Relaxed structures: Fd-3m LaRh2(100) on I4/mmm Y2BiO2(001)

1 cell of LaRh2(100) on 2 of Y2BiO2(001), with [01-1] along [1-10]; the film is strained by +1.1% and +1.1% in the plane and −1.4% along its normal. The learned potential PET-MAD placed the film on the substrate, for up to three pairs of terminations. DFT then relaxed up to 6 Å on each side of the interface, with the rest of the substrate held and the rest of the film rigid, and the same atoms of each slab alone.

The interface (4 Bi, 7 La, 8 O, 14 Rh and 8 Y atoms), relaxed in r2SCAN+rVV10:
41
Lattice="3.8552 3.8552 0 -3.8552 3.8552 0 0 0 38.4" pbc="T T F"
Y -1.931 1.931 7.032
Y 1.924 1.932 7.032
O -0.004 1.931 8.001
O -1.929 3.858 8.004
O 1.926 3.858 8.004
O -0.004 5.786 8.001
Y -0.005 3.856 9.229
Y 3.85 3.856 9.229
Bi -1.928 1.928 11.29
Bi 1.928 1.928 11.29
Y -0.008 0.011 13.435
Y -0.019 3.876 13.432
O -0.021 1.946 14.544
O 1.912 3.879 14.541
O -1.94 3.869 14.59
O -0.011 5.798 14.588
Y -1.931 1.932 15.631
Y 1.91 1.95 15.627
Bi -0.245 0.252 17.884
Bi 0.283 3.584 18.078
Rh -1.596 5.447 18.537
La -2.35 2.369 19.785
Rh 2.262 3.555 20.436
Rh 0.343 1.645 20.479
La -0.733 4.609 21.526
Rh -3.52 3.537 22.346
Rh -1.585 1.601 22.448
La 1.214 2.668 23.338
Rh -1.644 3.599 24.271
Rh 0.283 5.527 24.273
La -0.68 0.709 25.211
Rh 0.285 3.6 26.151
Rh -1.644 5.526 26.152
La 1.176 6.421 27.102
Rh 0.321 1.709 28.093
Rh 2.211 3.6 28.055
La -0.812 4.448 28.975
Rh 2.186 5.509 29.842
Rh 0.262 7.417 29.848
La 1.36 2.777 31.079
Rh 0.06 5.247 31.37

The strained slab of Fd-3m LaRh2(100) alone (7 La and 14 Rh atoms), relaxed in r2SCAN+rVV10:
21
Lattice="3.8552 3.8552 0 -3.8552 3.8552 0 0 0 25.6" pbc="T T F"
Rh -1.64 5.124 6.637
La -2.657 2.895 6.908
Rh 0.215 1.74 8.215
Rh 2.199 3.573 8.152
La -0.565 4.527 9.084
Rh -1.737 1.748 9.949
Rh -3.623 3.648 9.982
La 1.246 2.622 10.923
Rh -1.7 3.643 11.874
Rh 0.227 5.571 11.876
La -0.736 0.753 12.815
Rh 0.228 3.644 13.754
Rh -1.701 5.57 13.756
La 1.12 6.465 14.705
Rh 0.264 1.753 15.697
Rh 2.155 3.644 15.658
La -0.868 4.492 16.578
Rh 2.129 5.553 17.445
Rh 0.205 7.461 17.451
La 1.304 2.821 18.682
Rh 0.004 5.291 18.973

The interface (4 Bi, 7 La, 8 O, 14 Rh and 8 Y atoms), relaxed in r2SCAN+rVV10:
41
Lattice="3.8552 3.8552 0 -3.8552 3.8552 0 0 0 38.4" pbc="T T F"
Y -1.931 1.931 6.839
Y 1.924 1.932 6.839
O -0.004 1.931 7.808
O -1.929 3.858 7.811
O 1.926 3.858 7.811
O -0.004 5.786 7.808
Y -0.005 3.856 9.035
Y 3.85 3.856 9.035
Bi -1.928 1.928 11.097
Bi 1.928 1.928 11.097
Y -0.02 0.023 13.272
Y 0.003 3.855 13.261
O -0.009 1.945 14.409
O -1.932 3.867 14.351
O 1.913 3.867 14.409
O -0.009 5.79 14.351
Y -1.956 1.959 15.473
Y -1.912 5.77 15.466
Bi -0.016 0.019 17.51
Bi -0.122 3.981 17.966
Rh -2.301 4.274 19.661
Rh -0.414 6.16 19.661
La -1.438 1.441 20.183
Rh 1.557 2.302 21.444
Rh -0.292 4.151 21.395
La -3.274 3.279 22.323
Rh -0.381 2.282 23.276
Rh 1.577 4.24 23.276
La -1.325 5.185 24.176
Rh -0.358 0.365 25.16
Rh -2.287 2.291 25.162
La 0.605 3.255 26.101
Rh -2.285 4.22 27.05
Rh -0.365 6.142 27.052
La -1.326 1.331 27.934
Rh 1.565 2.288 28.955
Rh -0.359 4.213 28.954
La 0.596 7.104 29.75
Rh -0.416 2.235 30.732
Rh 1.618 4.264 30.732
La -1.336 5.183 31.583

The strained slab of Fd-3m LaRh2(100) alone (7 La and 14 Rh atoms), relaxed in r2SCAN+rVV10:
21
Lattice="3.8552 3.8552 0 -3.8552 3.8552 0 0 0 25.6" pbc="T T F"
Rh -2.316 4.244 6.878
Rh -0.372 6.188 6.879
La -1.349 1.361 7.229
Rh 1.514 2.357 8.577
Rh -0.348 4.218 8.577
La -3.273 3.29 9.419
Rh -0.421 2.286 10.367
Rh 1.585 4.291 10.367
La -1.344 5.216 11.309
Rh -0.38 0.398 12.298
Rh -2.309 2.324 12.299
La 0.584 3.288 13.238
Rh -2.306 4.253 14.188
Rh -0.387 6.175 14.19
La -1.347 1.365 15.071
Rh 1.544 2.322 16.093
Rh -0.38 4.246 16.092
La -3.28 3.283 16.887
Rh -0.437 2.268 17.869
Rh 1.597 4.298 17.87
La -1.357 5.217 18.721

The interface (4 Bi, 7 La, 8 O, 14 Rh and 8 Y atoms), relaxed in r2SCAN+rVV10:
41
Lattice="3.8552 3.8552 0 -3.8552 3.8552 0 0 0 40.32" pbc="T T F"
Bi -0.008 3.854 7.373
Bi 3.847 3.854 7.373
Y 1.917 1.928 9.838
Y 1.917 5.783 9.838
O -0.009 1.929 10.957
O -1.936 3.856 10.957
O 1.919 3.856 10.957
O -0.009 5.784 10.957
Y -0.011 3.858 12.044
Y 3.845 3.858 12.044
Bi -1.928 1.928 14.254
Bi 1.928 1.928 14.254
Y 0.011 3.838 16.473
Y 3.785 3.92 16.478
O -1.957 3.851 17.497
O -0.002 5.807 17.497
O -0.05 1.955 17.691
O 1.895 3.9 17.69
Y -1.885 5.735 18.58
Y 1.822 5.882 18.726
Rh -2.162 4.141 21.082
Rh -0.312 5.989 21.082
La 0.631 3.198 21.813
Rh 3.54 4.142 22.783
Rh 1.645 6.038 22.808
La -1.293 5.119 23.801
Rh -0.307 2.219 24.66
Rh 1.606 4.134 24.661
La 0.651 7.03 25.623
Rh 1.618 2.21 26.557
Rh -0.311 4.136 26.558
La 2.581 5.1 27.497
Rh -2.244 4.132 28.449
Rh -0.309 6.065 28.446
La 0.65 3.177 29.33
Rh 3.541 4.134 30.351
Rh 1.617 6.058 30.351
La -1.283 5.094 31.146
Rh -0.261 2.254 32.128
Rh 1.561 4.08 32.128
La 0.64 7.029 32.979
